Relaxed structures: P63/mmc MoSe2(0001) on P63mc CdBr2(0001) [4H polytype]

4 cells of MoSe2(0001) on 3 of CdBr2(0001), with [2-1-10] along [1-100]; the film is strained by +4.4% and +4.4% in the plane and −2.3% along its normal. The learned potential PET-MAD placed the film on the substrate, for up to three pairs of terminations. DFT then relaxed up to 6 Å on each side of the interface, with the rest of the substrate held and the rest of the film rigid, and the same atoms of each slab alone.

The interface (24 Br, 12 Cd, 16 Mo and 32 Se atoms), relaxed in r2SCAN+rVV10:
84
Lattice="0 6.9108 0 -5.9849 -3.4554 0 0 0 61.44" pbc="T T F"
Br -3.99 2.3 6.741
Br 0 2.299 6.741
Br -1.995 5.755 6.741
Cd -5.984 1.148 8.302
Cd -1.994 1.148 8.302
Cd -3.989 4.603 8.302
Br -3.99 -0.004 9.863
Br -1.995 3.451 9.863
Br 0 6.907 9.863
Br -3.99 -2.304 13.005
Br -1.995 1.152 13.005
Br 0 4.607 13.005
Cd -1.995 -1.152 14.576
Cd -3.99 2.304 14.576
Cd 0 2.304 14.576
Br -3.99 0 16.146
Br 0 0 16.146
Br -1.995 3.455 16.146
Br -1.995 -1.152 19.311
Br -3.99 2.304 19.311
Br 0 2.304 19.311
Cd -3.99 -2.304 20.882
Cd -1.995 1.152 20.882
Cd 0 4.607 20.882
Br -3.99 0 22.453
Br 0 0 22.453
Br -1.995 3.455 22.453
Br -1.999 1.149 25.582
Br -5.982 1.15 25.591
Br -3.988 4.599 25.589
Cd -5.983 -1.153 27.142
Cd -2 5.755 27.149
Cd -3.986 2.296 27.158
Br -3.982 -0.003 28.722
Br -0.013 0.005 28.7
Br -1.987 3.439 28.715
Se -5.312 -0.549 32.199
Se -2.309 1.183 32.193
Se -5.295 2.903 32.207
Se -2.314 4.648 32.202
Mo -4.307 -2.272 33.81
Mo -1.31 -0.543 33.809
Mo -4.304 1.177 33.808
Mo -1.318 2.912 33.807
Se -5.308 -0.546 35.419
Se -2.31 1.183 35.419
Se -5.3 2.907 35.421
Se -2.311 4.641 35.419
Se -4.308 -2.274 38.613
Se -1.315 -0.547 38.613
Se -4.308 1.181 38.613
Se -1.315 2.909 38.613
Mo -5.304 -0.547 40.228
Mo -2.312 1.18 40.228
Mo -5.304 2.908 40.228
Mo -2.312 4.636 40.228
Se -4.308 -2.276 41.844
Se -1.316 -0.548 41.844
Se -4.308 1.179 41.844
Se -1.316 2.907 41.844
Se -5.303 -0.547 45.028
Se -2.311 1.18 45.028
Se -5.303 2.908 45.028
Se -2.311 4.636 45.028
Mo -4.307 -2.275 46.643
Mo -1.314 -0.547 46.643
Mo -4.307 1.181 46.643
Mo -1.314 2.908 46.643
Se -5.303 -0.548 48.257
Se -2.311 1.18 48.257
Se -5.303 2.908 48.257
Se -2.311 4.635 48.257
Se -4.31 -2.271 51.471
Se -1.318 -0.544 51.471
Se -4.31 1.184 51.471
Se -1.318 2.912 51.471
Mo -5.305 -0.543 53.075
Mo -2.313 1.184 53.075
Mo -5.305 2.912 53.075
Mo -2.313 4.64 53.075
Se -4.307 -2.272 54.687
Se -1.315 -0.544 54.687
Se -4.307 1.183 54.687
Se -1.315 2.911 54.687

The strained slab of P63/mmc MoSe2(0001) alone (16 Mo and 32 Se atoms), relaxed in r2SCAN+rVV10:
48
Lattice="0 6.9108 0 -5.9849 -3.4554 0 0 0 35.84" pbc="T T F"
Se -5.303 -0.548 6.67
Se -2.311 1.18 6.67
Se -5.303 2.907 6.67
Se -2.311 4.635 6.67
Mo -4.305 -2.276 8.279
Mo -1.313 -0.548 8.279
Mo -4.305 1.18 8.279
Mo -1.313 2.907 8.279
Se -5.303 -0.548 9.891
Se -2.311 1.18 9.891
Se -5.303 2.907 9.891
Se -2.311 4.635 9.891
Se -4.312 -2.281 13.097
Se -1.32 -0.553 13.097
Se -4.312 1.175 13.097
Se -1.32 2.902 13.097
Mo -5.309 -0.554 14.712
Mo -2.317 1.174 14.712
Mo -5.309 2.902 14.712
Mo -2.317 4.629 14.712
Se -4.313 -2.283 16.328
Se -1.321 -0.555 16.328
Se -4.313 1.173 16.328
Se -1.321 2.901 16.328
Se -5.308 -0.554 19.512
Se -2.315 1.174 19.512
Se -5.308 2.902 19.512
Se -2.315 4.629 19.512
Mo -4.311 -2.281 21.127
Mo -1.319 -0.554 21.127
Mo -4.311 1.174 21.127
Mo -1.319 2.902 21.127
Se -5.308 -0.554 22.741
Se -2.316 1.173 22.741
Se -5.308 2.901 22.741
Se -2.316 4.629 22.741
Se -4.315 -2.278 25.955
Se -1.322 -0.55 25.955
Se -4.315 1.178 25.955
Se -1.322 2.905 25.955
Mo -5.31 -0.55 27.559
Mo -2.318 1.178 27.559
Mo -5.31 2.905 27.559
Mo -2.318 4.633 27.559
Se -4.312 -2.279 29.17
Se -1.32 -0.551 29.17
Se -4.312 1.177 29.17
Se -1.32 2.904 29.17
